Relaxed structures: amorphous SiO2/HfO2 with an oxide layer of 50% Li and 50% Mo

Each slab has the added oxide between SiO2 below and HfO2 above. Learned potentials melted, quenched and relaxed it. DFT then relaxed only its middle, for up to 12 steps.

A slab (Hf24Li4Mo4O110Si24), relaxed in r2SCAN:
166
Lattice="10.5 0 0 0 10.5 0 0 0 29" pbc="T T F"
O 7.008 1.477 5.215
O 7.602 4.289 5.248
O 7.91 9.407 5.301
O 3.692 1.853 5.415
O 3.615 4.779 5.516
O 8.846 6.849 5.473
O 2.352 7.379 5.591
O 5.194 10.15 5.619
O 0.074 8.82 5.824
O 2.514 9.981 5.917
Si 6.789 10.482 5.86
Si 7.038 2.917 5.985
Si 9.007 8.393 6.026
Si 7.943 5.652 6.121
Si 3.836 0.393 6.169
Si 3.943 3.288 6.17
Si 2.973 6.073 6.338
Si 1.629 8.667 6.312
O 6.534 6.389 6.433
O 5.534 3.272 6.526
O 1.665 5.462 7.089
O 8.116 2.613 7.151
O 4.109 6.675 7.344
O 2.869 3.189 7.4
O 8.678 5.124 7.485
O 6.96 10.434 7.48
O 8.649 8.45 7.625
O 0.127 3.354 7.703
O 3.984 0.674 7.775
Si 5.672 6.67 7.764
Si 1.584 4.051 7.868
O 1.655 8.47 7.938
Si 9.042 3.619 7.999
Si 7.398 9.168 8.4
O 6.181 8.06 8.46
O 5.913 5.393 8.732
Si 3.579 0.485 9.338
O 2.005 0.093 9.426
Si 1.356 9.096 9.398
O 1.811 4.316 9.464
O 8.831 3.599 9.586
O 10.343 9.274 9.883
O 7.78 9.646 9.873
O 3.986 1.896 9.985
O 3.994 6.106 10.179
Si 5.49 5.476 10.293
O 4.254 9.845 10.322
O 2.061 8.044 10.386
Si 9.019 9.145 10.802
O 5.372 3.975 10.878
Si 1.705 4.308 11.075
O 6.478 6.385 11.147
Si 2.95 6.914 11.092
Si 4.317 2.825 11.244
Si 9.18 3.744 11.162
O 8.813 7.631 11.251
O 0.275 3.693 11.46
O 1.918 5.812 11.686
O 8.558 2.376 11.773
O 2.898 3.421 11.764
O 8.586 5.066 11.815
Si 4.141 9.345 11.879
Si 7.859 6.528 12.048
O 9.092 10.224 12.023
O 3.923 7.752 12.091
O 4.989 1.996 12.463
O 5.517 9.846 12.592
Si 8.656 1.104 12.719
O 2.955 9.965 12.828
Si 5.679 0.791 13.319
O 7.261 0.976 13.518
O 7.615 6.964 13.514
O 9.839 1.448 13.826
Li 3.894 2.615 14.461
O 0.554 4.421 14.5
O 4.761 0.845 14.659
O 2.042 1.526 14.73
Hf 3.132 10.19 14.766
Li 6.906 7.567 14.983
Mo 0.371 1.07 15.273
O 2.707 6.165 15.299
O 5.144 3.467 15.517
O 7.805 4.405 15.593
Mo 1.05 5.559 15.654
O 5.761 6.228 15.834
O 0.014 7.07 15.754
O 1.319 9.929 15.833
O 9.43 10.22 15.802
O 4.065 8.879 15.871
O 7.594 1.817 16.098
O 6.52 9.69 16.191
Mo 6.258 4.524 16.318
O 0.067 2.179 16.506
Li 8.954 3.361 16.694
Mo 7.814 0.277 16.776
Hf 4.037 6.843 16.758
Hf 10.448 8.638 16.949
O 1.105 4.8 17.23
O 8.67 8.432 17.671
Hf 4.878 9.719 17.732
O 3.994 5.14 17.75
O 5.551 7.776 17.887
O 3.587 0.719 17.951
O 3.013 8.068 18.008
O 6.499 4.068 18.078
O 8.973 0.684 18.185
O 9.231 4.411 18.204
O 6.441 0.475 18.29
O 0.464 7.96 18.739
Li 5.819 2.317 18.835
O 1.978 3.048 19.337
Hf 0.425 4.458 19.3
Hf 3.538 4.527 19.596
Hf 9.012 7.851 19.639
Hf 2.832 1.226 19.7
Hf 8.002 4.231 19.736
O 7.424 6.338 19.693
O 1.993 5.807 19.758
Hf 5.912 7.624 19.793
Hf 2.289 8.108 19.812
Hf 7.973 0.516 19.883
O 7.237 9.1 19.919
O 4.496 9.267 19.944
O 1.865 10.007 19.933
O 7.248 2.411 20
O 4.384 2.627 20.148
O 9.826 3.036 20.256
O 9.862 6 20.261
O 4.625 6.129 20.289
O 9.609 9.677 20.319
O 3.253 0.886 21.864
O 8.503 0.869 21.863
O 3.254 4.38 21.857
O 8.503 4.37 21.858
O 3.253 7.888 21.86
O 8.503 7.873 21.861
O 0.533 0.879 22.059
O 5.783 0.877 22.056
O 0.532 4.377 22.059
O 5.782 4.377 22.053
O 0.531 7.882 22.06
O 5.782 7.88 22.055
Hf 4.667 2.628 22.342
Hf 9.918 2.627 22.345
Hf 4.671 6.129 22.338
Hf 9.92 6.126 22.344
Hf 4.666 9.63 22.346
Hf 9.916 9.629 22.348
Hf 7.252 0.872 23.447
Hf 2.008 4.38 23.445
Hf 7.255 4.372 23.443
Hf 2.005 7.883 23.447
Hf 7.254 7.873 23.446
Hf 2.003 0.882 23.45
O 3.301 2.635 23.819
O 8.548 2.621 23.816
O 3.304 6.132 23.811
O 8.552 6.117 23.816
O 3.299 9.634 23.82
O 8.547 9.618 23.822
O 0.858 2.632 23.875
O 6.106 2.626 23.87
O 0.863 6.131 23.87
O 6.11 6.126 23.867
O 0.856 9.634 23.876
O 6.105 9.625 23.874

A slab (Hf24Li4Mo4O110Si24), relaxed in r2SCAN:
166
Lattice="10.5 0 0 0 10.5 0 0 0 29" pbc="T T F"
O 9.705 2.914 5.334
O 0.666 5.363 5.252
O 2.442 7.147 5.622
O 4.953 0.424 5.693
O 10.183 0.298 5.761
O 7.594 1.298 5.772
O 0.193 8.203 5.858
O 2.316 9.972 5.859
Si 9.18 1.547 6.111
Si 10.303 4.247 6.068
O 4.221 5.457 6.1
Si 0.956 6.766 6.075
O 5.508 2.968 6.228
O 4.506 8.368 6.321
Si 0.749 9.684 6.324
Si 6.073 1.426 6.375
O 6.653 5.391 6.365
Si 3.874 9.891 6.395
O 9.153 5.271 6.526
Si 3.725 6.947 6.558
Si 5.353 4.503 6.745
O 0.578 3.699 7.389
Si 7.882 5.614 7.371
O 9.308 1.839 7.709
O 0.909 6.389 7.675
O 6.154 0.969 7.94
O 7.91 7.113 8.021
O 0.769 9.697 7.957
O 3.804 10.355 7.959
O 3.369 6.848 8.154
O 5.13 4.514 8.366
Si 10.492 2.656 8.484
O 7.689 4.542 8.592
Si 4.909 0.551 8.909
O 1.204 1.643 8.862
Si 2.011 6.292 8.86
Si 0.966 0.119 9.305
O 2.148 4.731 9.257
Si 6.319 4.726 9.455
Si 7.847 7.088 9.694
O 4.44 1.79 9.851
O 9.673 2.856 9.882
O 5.574 9.884 9.863
O 6.388 6.3 9.968
O 1.645 7.176 10.188
O 10.167 0.217 10.275
O 7.747 8.58 10.269
O 2.186 10.124 10.253
O 7.75 0.846 10.355
O 8.982 6.157 10.388
Li 5.094 7.773 10.433
O 6.148 3.644 10.612
Si 9.215 1.484 10.708
Si 2.088 4.011 10.738
Si 6.99 9.969 10.731
Si 4.698 2.958 10.952
O 3.723 4.267 11.113
O 1.99 2.517 11.175
O 0.728 4.782 11.274
Si 9.794 5.463 11.657
Si 1.381 7.18 11.813
Si 2.349 10.09 11.864
O 9.307 1.899 12.24
O 5.033 7.475 12.326
O 6.634 9.945 12.274
O 3.849 10.046 12.309
O 10.415 6.8 12.372
O 1.536 8.715 12.356
O 4.911 2.415 12.496
O 8.866 4.486 12.525
O 2.57 6.344 12.522
O 1.434 0.528 12.848
Li 1.304 2.416 12.85
O 9.337 9.688 12.963
Si 3.974 6.704 13.24
Si 9.204 3.081 13.408
Hf 5.276 9.317 13.538
O 4.526 5.254 13.806
Mo 0.216 9.943 13.875
O 0.151 3.201 14.05
Mo 4.438 3.43 13.967
O 7.999 2.61 14.369
O 3.743 7.777 14.444
O 2.897 2.878 14.466
O 6.811 8.39 14.751
O 5 0.122 14.984
O 0.314 8.479 14.976
O 10.32 0.624 15.14
O 5.551 3.083 15.216
Li 1.042 2.34 15.442
O 9.409 5.202 15.607
O 2.109 10.081 15.817
O 1.606 6.068 15.906
Hf 7.183 1.722 16
Hf 2.299 8.073 15.952
O 8.158 10.419 16.2
Mo 7.305 8.654 16.452
Mo 0.238 5.141 16.63
Hf 3.945 0.167 16.758
Hf 10.39 9.861 16.927
O 0.709 3.422 17.082
O 7.246 6.978 17.12
O 5.596 1.46 17.231
O 3.732 8.596 17.163
O 8.15 2.729 17.315
O 5.995 9.336 17.361
O 2.899 1.731 17.535
O 1.076 8.302 17.605
O 8.912 8.59 17.607
Li 6.127 5.367 17.675
O 10.148 5.978 18.108
O 0.365 0.654 18.233
O 4.883 3.955 18.349
O 4.861 6.545 18.491
Hf 1.314 2.315 18.744
O 2.172 5.41 18.878
O 4.27 10.49 18.887
Hf 4.722 1.996 19.029
O 7.682 5.178 19.009
Hf 4.74 8.517 19.011
Hf 8.229 7.091 19.112
Hf 8.199 3.321 19.17
Hf 1.217 7.107 19.273
Hf 4.013 5.176 19.529
O 10.095 3.015 19.723
O 6.507 2.548 19.842
O 2.998 2.904 19.838
O 2.946 7.993 19.824
O 6.62 8.133 19.768
O 9.945 7.844 19.86
O 1.223 1.44 21.449
O 4.726 1.438 21.444
O 8.225 1.442 21.443
O 1.232 6.691 21.43
O 4.726 6.689 21.441
O 8.225 6.691 21.434
O 1.232 3.966 21.633
O 4.729 3.965 21.634
O 8.229 3.969 21.632
O 1.23 9.22 21.627
O 4.731 9.217 21.64
O 8.228 9.219 21.634
Hf 2.98 2.85 21.927
Hf 6.479 2.852 21.923
Hf 9.978 2.854 21.928
Hf 2.978 8.103 21.919
Hf 6.479 8.103 21.925
Hf 9.979 8.106 21.913
Hf 1.228 0.185 23.029
Hf 4.73 0.189 23.029
Hf 8.229 0.19 23.027
Hf 1.232 5.442 23.017
Hf 4.73 5.436 23.024
Hf 8.23 5.441 23.019
O 2.978 1.482 23.403
O 6.477 1.483 23.398
O 9.972 1.486 23.405
O 2.981 4.292 23.449
O 6.48 4.29 23.447
O 9.981 4.297 23.447
O 2.973 6.734 23.394
O 6.482 6.731 23.397
O 9.98 6.737 23.384
O 2.975 9.54 23.448
O 9.981 9.542 23.445
O 6.482 9.54 23.455

A slab (Hf24Li4Mo4O110Si24), relaxed in r2SCAN:
166
Lattice="10.5 0 0 0 10.5 0 0 0 30" pbc="T T F"
O 9.567 7.525 5.517
O 6.724 8.22 5.496
O 1.742 6.793 5.973
O 4.538 7.1 6.017
Si 8.147 7.855 6.285
Si 5.357 8.448 6.434
Si 0.199 6.823 6.495
O 7.968 3.675 6.666
O 10.166 5.298 6.745
Si 3.17 6.574 6.745
O 4.016 9.436 6.776
O 5.403 3.307 6.946
O 6.979 1.038 6.958
O 3.407 5.007 6.997
O 7.877 6.436 7.13
O 8.493 9.266 7.067
Si 6.842 2.643 7.293
Si 8.683 5.002 7.351
O 6.141 8.973 7.791
Si 7.304 10.127 7.779
Si 4.506 4.257 7.912
O 0.11 7.643 7.897
O 3.148 7.397 8.15
Si 3.329 9.028 8.224
O 1.824 9.548 8.474
O 5.345 5.358 8.826
O 6.963 2.756 8.903
O 3.683 3.305 8.923
O 8.854 4.557 8.924
Si 0.592 8.653 9.061
O 7.638 0.006 9.305
O 4.172 9.455 9.54
O 10.077 9.801 9.544
O 9.391 1.949 9.551
Si 8.354 3.195 9.636
Si 9.025 0.407 10.029
O 0.933 7.655 10.289
Si 5.201 5.862 10.396
Si 3.48 3.397 10.554
O 4.532 7.287 10.768
O 4.089 4.87 11.027
O 9.277 6.174 10.978
Si 4.335 8.868 11.024
O 2.012 3.43 11.121
O 6.651 5.807 11.104
O 8.155 3.66 11.156
O 4.456 2.377 11.416
Si 0.042 7.053 11.543
O 8.843 0.286 11.643
Si 8.107 5.239 11.559
Li 2.185 5.274 11.608
O 3.041 9.414 11.878
O 5.597 9.383 11.887
O 9.82 8.377 12.13
O 0.732 0.143 12.395
O 0.961 6.239 12.527
Li 1.221 2.685 12.618
Si 9.816 9.891 12.604
Si 2.22 10.352 12.917
Si 4.225 2.046 12.982
O 2.732 1.399 13.095
O 8.299 5.13 13.157
Si 5.593 9.857 13.443
O 5.194 0.912 13.516
O 4.402 3.323 14.01
O 7.063 9.9 14.009
O 7.976 7.517 14.1
O 9.507 9.78 14.201
Li 1.386 5.816 14.322
O 4.668 8.883 14.349
O 1.132 3.543 14.408
Si 7.87 5.96 14.447
O 2.187 9.639 14.351
O 6.297 5.5 14.671
Si 8.173 9.001 14.699
O 2.716 7.057 14.946
Si 3.22 8.571 15.046
Mo 5.195 4.276 15.438
O 8.691 5.602 15.746
O 0.961 1.371 16.015
Mo 1.149 3.078 16.099
O 4.112 5.306 16.211
O 1.189 5.354 16.341
O 7.964 8.886 16.293
O 6.039 0.264 16.521
O 6.132 3.37 16.588
O 3.092 8.791 16.646
Li 1.682 10.216 16.843
O 2.807 3.157 16.891
O 10.151 3.565 17.147
Hf 2.359 6.845 17.089
O 0.36 7.56 17.108
Hf 9.87 5.761 17.272
Mo 6.742 9.62 17.54
O 5.717 8.262 18.11
O 6.101 5.306 18.512
O 3.291 5.601 18.602
O 8.813 7.226 18.59
O 8.136 10.129 18.635
O 1 10.175 18.598
O 1.145 2.34 18.825
O 8.596 2.281 18.8
O 8.707 4.722 18.767
Hf 6.816 3.525 18.881
Hf 2.879 3.56 18.941
O 5.299 0.011 18.982
O 0.978 4.811 19.032
O 1.827 7.699 19.013
Hf 10.447 8.441 19.038
O 4.856 3.008 19.146
Mo 10.101 3.281 19.33
Hf 5.151 8.734 20.12
Hf 1.384 0.648 20.244
Hf 5.058 5.658 20.175
Hf 1.884 6.249 20.348
Hf 8.356 6.171 20.287
Hf 8.343 0.694 20.362
Hf 4.855 1.247 20.441
O 2.962 1.965 20.354
O 6.781 1.963 20.45
O 10.372 6.955 20.535
O 6.522 7.149 20.484
O 3.825 7.234 20.518
O 10.155 1.807 20.611
O 9.905 4.288 20.823
O 3.231 4.604 20.822
O 6.845 4.556 20.77
O 10.169 9.767 20.755
O 3.48 9.943 20.795
O 6.75 9.816 20.916
O 1.511 0.512 22.462
O 5.022 0.513 22.459
O 8.516 0.519 22.46
O 1.519 5.761 22.455
O 5.014 5.764 22.457
O 8.515 5.766 22.454
O 5.015 3.234 22.647
O 1.517 3.232 22.651
O 8.516 3.239 22.655
O 1.514 8.484 22.652
O 5.015 8.486 22.656
O 8.514 8.489 22.651
Hf 3.266 4.35 22.938
Hf 6.765 4.353 22.937
Hf 10.267 4.351 22.937
Hf 3.265 9.598 22.942
Hf 6.765 9.604 22.944
Hf 10.264 9.604 22.944
Hf 1.515 1.765 24.045
Hf 5.016 1.767 24.042
Hf 8.515 1.766 24.046
Hf 1.514 7.012 24.041
Hf 5.014 7.013 24.043
Hf 8.514 7.016 24.039
O 3.267 0.47 24.412
O 6.769 0.472 24.42
O 10.262 0.471 24.42
O 3.265 5.718 24.413
O 6.764 5.721 24.412
O 10.267 5.72 24.409
O 3.266 2.912 24.468
O 6.763 2.915 24.466
O 10.266 2.914 24.469
O 3.262 8.16 24.471
O 6.765 8.162 24.469
O 10.263 8.161 24.468

A slab (Hf24Li4Mo4O110Si24), relaxed in r2SCAN:
166
Lattice="10.5 0 0 0 10.5 0 0 0 29" pbc="T T F"
O 8.241 4.316 5.079
O 5.349 4.508 5.211
O 0.232 5.026 5.198
O 10.277 2.437 5.6
O 2.716 5.594 5.612
O 0.695 7.567 5.668
Si 9.689 3.949 5.784
O 0.072 10.287 5.846
Si 6.854 4.629 5.893
O 8.18 1.117 6.04
Si 1.188 6.043 6.015
O 2.595 9.152 6.027
Si 3.985 4.705 6.137
O 5.634 1.477 6.26
Si 0.996 9.025 6.335
Si 9.772 1.103 6.398
O 3.477 3.138 6.375
O 6.851 6.189 6.403
O 5.046 8.304 6.84
Si 7.044 1.832 6.955
O 6.988 3.467 7.045
Si 4.295 1.884 7.072
Si 3.743 9.258 7.176
Si 5.669 6.847 7.342
O 3.729 0.395 7.39
O 9.613 4.097 7.411
O 4.532 5.652 7.387
O 0.929 5.877 7.626
O 0.747 9.041 7.945
O 9.845 1.242 8.05
Si 10.188 5.199 8.45
O 7.288 1.22 8.451
O 4.702 2.615 8.457
O 3.22 8.6 8.569
O 8.946 6.193 8.734
O 6.398 7.083 8.767
Si 8.73 1.062 9.228
Si 1.731 8.536 9.219
Si 7.683 6.594 9.671
Si 4.124 3.351 9.795
O 0.17 4.521 9.783
O 3.066 4.591 9.788
O 1.855 7.041 9.917
O 8.583 10.182 10.031
Li 5.28 0.684 10.127
O 9.005 2.226 10.297
O 1.426 9.601 10.379
O 3.592 1.954 10.501
O 5.37 3.835 10.617
O 7.428 5.288 10.576
O 7.971 7.8 10.677
Si 2.61 5.877 10.782
O 6.004 9.68 10.846
Si 7.549 9.333 11.011
O 1.26 2.72 11.241
Si 0.52 4.147 11.3
Si 6.53 4.39 11.564
O 3.901 6.253 11.684
Si 2.59 2.035 11.783
O 1.51 5.294 11.83
Li 4.57 8.642 11.808
Si 8.819 2.595 11.871
O 7.297 3.056 12.037
Si 1.664 9.584 12.023
O 9.711 3.917 12.194
O 2.211 0.608 12.406
O 2.791 8.602 12.451
O 8.023 9.593 12.56
O 0.161 9.55 12.652
O 9.282 1.374 12.801
O 5.967 5.233 12.806
O 3.348 2.719 13.014
Si 4.638 6.095 13.161
Si 9.331 10.294 13.173
O 5.125 7.628 13.527
O 3.872 5.472 14.43
O 6.643 2.929 14.471
O 4.356 0.003 14.579
Hf 3 1.544 14.588
O 9.336 10.217 14.822
O 1.183 2.626 14.916
Mo 4.642 8.748 15.008
O 1.606 10.45 14.97
O 10.158 4.879 15.512
O 8.943 2.586 15.848
O 3.311 8.069 15.781
O 3.769 2.708 15.88
Mo 0.244 10.198 16.043
Mo 7.078 2.875 16.098
Mo 0.119 3.395 16.135
O 5.926 8.626 16.139
Hf 3.803 4.632 16.236
O 5.903 4.384 16.474
O 0.655 8.547 16.566
O 6.461 1.313 16.655
O 0.527 1.109 17.027
O 1.826 4.405 16.96
O 7.682 3.538 17.936
O 4.263 5.713 17.968
O 10.263 3.36 18.089
Li 6.108 8.226 18.099
O 9.523 9.828 18.108
O 4.254 10.222 18.159
O 9.781 6.391 18.347
O 4.932 2.888 18.513
Hf 5.801 0.875 18.576
Hf 6.091 4.706 18.628
Hf 0.254 8.235 18.559
Hf 0.825 5.029 18.689
O 6.871 6.603 18.795
O 1.8 6.852 18.881
Li 0.715 0.839 19
O 6.816 9.667 19.051
O 1.472 9.467 19.432
O 2.317 1.458 19.576
O 7.463 1.495 19.668
Hf 8.782 3.011 19.688
Hf 3.534 6.377 19.789
Hf 3.272 10.084 19.841
Hf 8.54 10.197 19.824
Hf 3.515 2.904 19.926
O 2.299 4.543 19.906
Hf 8.475 6.304 19.899
O 7.476 4.534 20.184
O 4.27 8.191 20.247
O 9.886 1.283 20.302
O 10.003 4.742 20.322
O 9.483 8.219 20.263
O 4.737 1.133 20.397
O 4.804 4.805 20.355
O 3.46 2.978 21.993
O 8.709 2.972 21.993
O 3.459 6.473 21.993
O 8.708 6.475 21.993
O 3.458 9.972 21.991
O 8.708 9.974 21.994
O 0.739 2.973 22.189
O 5.988 2.973 22.191
O 0.737 6.469 22.19
O 5.987 6.475 22.188
O 0.735 9.972 22.189
O 5.988 9.974 22.19
Hf 4.876 1.223 22.474
Hf 10.124 1.223 22.475
Hf 4.874 4.724 22.476
Hf 10.124 4.721 22.476
Hf 4.874 8.224 22.475
Hf 10.123 8.22 22.475
Hf 2.212 2.972 23.579
Hf 7.461 2.973 23.58
Hf 2.211 6.47 23.579
Hf 7.46 6.473 23.578
Hf 2.21 9.971 23.576
Hf 7.462 9.973 23.58
O 3.508 1.224 23.944
O 8.755 4.724 23.948
O 3.508 8.223 23.95
O 1.067 1.223 24.002
O 6.316 1.222 24.005
O 8.758 1.226 23.951
O 1.065 4.721 24.006
O 3.507 4.726 23.951
O 6.314 4.724 24.003
O 1.067 8.221 24
O 6.317 8.225 24.002
O 8.759 8.223 23.951

A slab (Hf24Li4Mo4O110Si24), relaxed in r2SCAN:
166
Lattice="10.5 0 0 0 10.5 0 0 0 29" pbc="T T F"
O 6.974 1.133 5.092
O 1.548 0.157 5.316
O 4.211 0.313 5.273
O 9.504 0.503 5.282
O 8.792 3.213 5.282
Si 8.408 1.641 5.681
O 10.424 8.464 5.81
Si 5.689 0.572 5.943
O 9.564 5.928 5.93
Si 2.854 0.858 5.988
Si 0.152 10.073 5.976
O 3.076 2.492 6.063
Si 8.686 4.574 6.227
O 7.142 5.053 6.209
O 6.045 9.573 6.437
Si 9.586 7.378 6.707
O 4.683 4.481 6.826
O 8.088 7.968 6.806
O 5.433 1.809 6.979
Si 4.251 2.934 7.125
O 8.391 1.663 7.315
Si 5.97 5.375 7.272
Si 6.633 8.383 7.35
O 5.741 6.997 7.351
O 2.651 0.529 7.599
O 0.215 10.229 7.611
O 0.504 2.255 7.653
O 9.149 4.119 7.721
Si 9.465 2.589 8.117
Si 1.196 0.878 8.232
O 10.138 7.206 8.241
O 3.826 2.789 8.665
O 6.43 4.784 8.708
O 6.766 9.087 8.792
O 9.27 2.195 9.652
O 0.429 5.031 9.74
Si 0.012 6.623 9.7
O 1.057 0.95 9.858
Si 3.871 3.136 10.219
Si 6.225 4.62 10.286
Si 6.401 9.477 10.347
O 1.247 7.388 10.473
O 6.756 0.531 10.631
O 2.351 3.343 10.574
O 4.626 4.537 10.551
O 9.22 6.791 10.633
Si 10.348 1.662 10.723
O 6.872 3.211 10.735
O 4.851 9.237 10.828
Si 1.102 4.222 10.989
O 6.784 5.91 11.041
O 4.575 1.957 11.058
O 7.333 8.498 11.248
Si 6.191 1.862 11.401
Si 7.877 7.009 11.466
O 0.171 3.027 11.582
O 9.727 0.569 11.725
Si 1.911 6.925 11.899
O 3.463 7.373 12.023
O 1.584 5.329 12.063
Si 4.126 8.888 12.261
O 2.801 9.731 12.74
O 6.383 1.917 12.968
O 8.205 6.728 13.031
O 1.092 7.504 13.209
Si 9.29 0.565 13.285
O 5.232 9.084 13.438
O 8.025 10.199 13.615
O 9.23 2.148 13.805
O 5.71 6.347 13.93
Li 4.896 2.01 14.053
O 0.128 0.207 14.18
Li 7.402 2.858 14.231
Hf 1.482 9.232 14.158
O 1.765 2.322 14.379
Si 7.295 6.559 14.357
O 2.737 5.736 14.471
O 4.75 3.749 14.862
Mo 4.432 5.442 14.947
Hf 6.467 9.776 14.858
Mo 0.201 2.483 14.986
O 7.642 5.102 15.044
O 0.046 4.29 15.115
Hf 0.825 6.246 15.234
O 7.523 7.849 15.295
O 0.135 8.157 15.444
O 5.649 1.041 15.494
O 2.817 8.576 15.46
O 8.481 2.874 16.185
O 8.094 10.21 16.308
O 9.466 6.188 16.544
O 5.268 9.179 16.486
O 0.203 1.715 16.612
O 4.71 5.98 16.55
Mo 8.484 4.634 16.729
Si 3.683 9.115 16.7
O 1.727 5.969 16.859
Hf 9.15 8.355 16.945
O 3.211 0.136 17.055
Hf 4.946 1.202 17.375
Hf 8.72 1.082 17.454
O 7.209 4.938 17.799
O 6.828 2.038 17.943
O 3.716 2.592 18.043
O 9.947 10.076 18.041
Li 1.926 1.194 18.074
O 9.777 3.973 18.148
O 7.559 8.045 18.106
O 3.379 8.281 18.103
O 0.214 7.755 18.337
Li 5.295 6.292 18.377
Hf 2.071 6.705 18.628
O 3.644 5.499 19.119
O 5.191 0.117 19.197
O 7.925 0.321 19.4
O 1.854 10.458 19.594
Hf 3.43 3.646 19.74
Hf 7.051 8.994 19.72
Hf 0.199 9.19 19.745
O 1.042 5.376 19.757
Hf 6.991 2.014 19.895
Mo 10.108 4.344 19.923
Hf 3.571 9.489 19.862
O 8.926 5.485 20.216
O 5.209 2.789 20.35
O 8.808 2.764 20.298
O 1.679 2.916 20.29
O 1.908 8.022 20.309
O 5.253 8.157 20.289
O 8.85 8.38 20.39
O 0.019 4.08 21.968
O 3.512 4.08 21.965
O 7.023 4.078 21.968
O 0.018 9.329 21.961
O 3.515 9.328 21.96
O 7.023 9.328 21.962
O 0.016 1.552 22.163
O 3.514 1.551 22.16
O 7.019 1.551 22.157
O 0.015 6.799 22.161
O 3.518 6.8 22.161
O 7.016 6.799 22.157
Hf 5.266 2.665 22.444
Hf 8.768 2.669 22.45
Hf 1.765 7.914 22.442
Hf 5.267 7.915 22.445
Hf 8.767 7.917 22.443
Hf 1.765 2.667 22.452
Hf 0.016 0.076 23.548
Hf 3.515 0.076 23.547
Hf 7.018 0.08 23.547
Hf 0.015 5.329 23.554
Hf 3.515 5.329 23.552
Hf 7.016 5.331 23.551
O 1.768 4.033 23.928
O 5.263 4.034 23.916
O 8.771 4.034 23.926
O 1.768 9.28 23.917
O 5.267 9.283 23.916
O 8.769 9.283 23.918
O 1.765 1.222 23.978
O 5.267 1.224 23.97
O 8.766 1.226 23.977
O 1.765 6.476 23.975
O 5.268 6.476 23.978
O 8.762 6.478 23.975
